Relaxed surfaces of MnAl5 (C2/m)

Miller indices refer to the conventional cell with roughly a = 4.8 Å, b = 8.2 Å, c = 4.8 Å, beta = 109.3°. A slab's termination, or an adsorbate's site, needn't be the most stable one. Unless it was free, the lattice is the bulk crystal's, which may come from another functional.

A (13-1) slab (30 Al and 6 Mn atoms), relaxed in r2SCAN:
36
Lattice="5.5462 0 0 -1.3052 7.1953 0 0 0 25.7477" pbc="T T F"
Al 4.197 0.783 7.091
Al 0.069 3.093 7.113
Al 1.451 0.707 7.179
Al 1.504 5.514 7.181
Al 4.264 5.53 7.21
Mn 2.854 3.138 7.261
Al 1.47 3.942 9.444
Al 0.067 1.473 9.475
Al 2.853 1.497 9.475
Al 4.264 3.886 9.49
Mn 0.111 6.305 9.51
Al 2.884 6.297 9.468
Al 1.484 2.261 11.739
Al 0.133 4.67 11.737
Al -1.237 7.094 11.711
Al 1.534 7.051 11.747
Mn 4.26 2.269 11.758
Al 2.898 4.633 11.763
Al 1.503 0.595 14.037
Al 4.278 0.638 14.001
Al 0.133 3.018 14.011
Al 2.915 3.056 13.985
Mn 1.552 5.42 13.99
Al 4.328 5.427 14.009
Mn 0.155 1.384 16.238
Al 2.928 1.391 16.28
Al 4.342 3.746 16.304
Al 1.548 3.802 16.258
Al 0.199 6.216 16.273
Al 2.96 6.192 16.273
Al 1.548 2.159 18.538
Mn 2.957 4.55 18.487
Al 4.308 2.175 18.567
Al 0.197 4.596 18.635
Al -1.186 6.982 18.569
Al 1.615 6.905 18.657

A (001) slab (30 Al and 6 Mn atoms), relaxed in r2SCAN with the first 12 atoms held:
36
Lattice="4.8641 0 0 0.0674 8.3519 0 0 0 25.4966" pbc="T T F"
Al 2.518 1.345 11.629
Al 0.035 2.694 11.624
Al 2.509 4.108 11.626
Al 0.119 5.521 11.629
Al 2.5 6.87 11.624
Al 0.111 8.284 11.626
Al 0.886 1.309 13.864
Mn 3.323 2.693 13.868
Al 0.896 4.077 13.873
Al 3.352 5.485 13.864
Mn 0.925 6.869 13.868
Al 3.362 8.253 13.873
Al 0.806 1.326 7.085
Al 3.305 2.698 7.09
Al 0.888 4.144 7.094
Al 3.272 5.502 7.085
Al 0.906 6.874 7.09
Al 3.354 8.32 7.094
Mn 4.083 1.322 9.427
Al 1.665 2.704 9.375
Al 4.109 4.115 9.37
Mn 1.685 5.498 9.427
Al 4.131 6.88 9.375
Al 1.71 8.291 9.37
Al 4.126 1.335 16.115
Al 1.745 2.704 16.125
Al 4.159 4.07 16.108
Al 1.727 5.511 16.115
Al 4.21 6.88 16.125
Al 1.761 8.246 16.108
Mn 2.593 4.117 18.276
Mn 0.195 8.293 18.276
Al 2.57 1.328 18.461
Al 0.137 2.718 18.458
Al 0.171 5.504 18.461
Al 2.603 6.894 18.458

A (010) slab (30 Al and 6 Mn atoms), relaxed in r2SCAN:
36
Lattice="5.5462 0 0 0.1224 7.7865 0 0 0 25.5471" pbc="T T F"
Al 2.771 0.032 7.216
Al 5.544 0.032 7.246
Al 2.832 3.926 7.246
Al 5.605 3.925 7.216
Mn 1.411 1.967 8.524
Mn 4.245 5.86 8.524
Al 4.189 1.975 8.557
Al 1.477 5.869 8.557
Al 2.774 0.029 9.928
Al 0.062 3.922 9.928
Al 5.542 0.022 10
Al 2.83 3.916 10
Al 1.434 1.972 11.365
Al 4.201 1.965 11.398
Al 1.489 5.858 11.398
Al 4.268 5.866 11.365
Mn 0.021 0.021 12.774
Al 2.794 0.021 12.774
Al 0.082 3.914 12.774
Mn 2.855 3.914 12.774
Al 4.221 1.971 14.149
Al 1.51 5.864 14.149
Al 1.442 1.963 14.182
Al 4.276 5.856 14.182
Al 0.046 0.02 15.547
Al 2.88 3.913 15.547
Al 2.814 0.013 15.619
Al 0.102 3.906 15.619
Mn 1.465 1.969 17.023
Al 4.233 1.96 16.99
Al 1.522 5.853 16.99
Mn 4.3 5.862 17.023
Al 0.044 0.01 18.302
Al 2.817 0.01 18.331
Al 0.105 3.903 18.331
Al 2.879 3.903 18.302
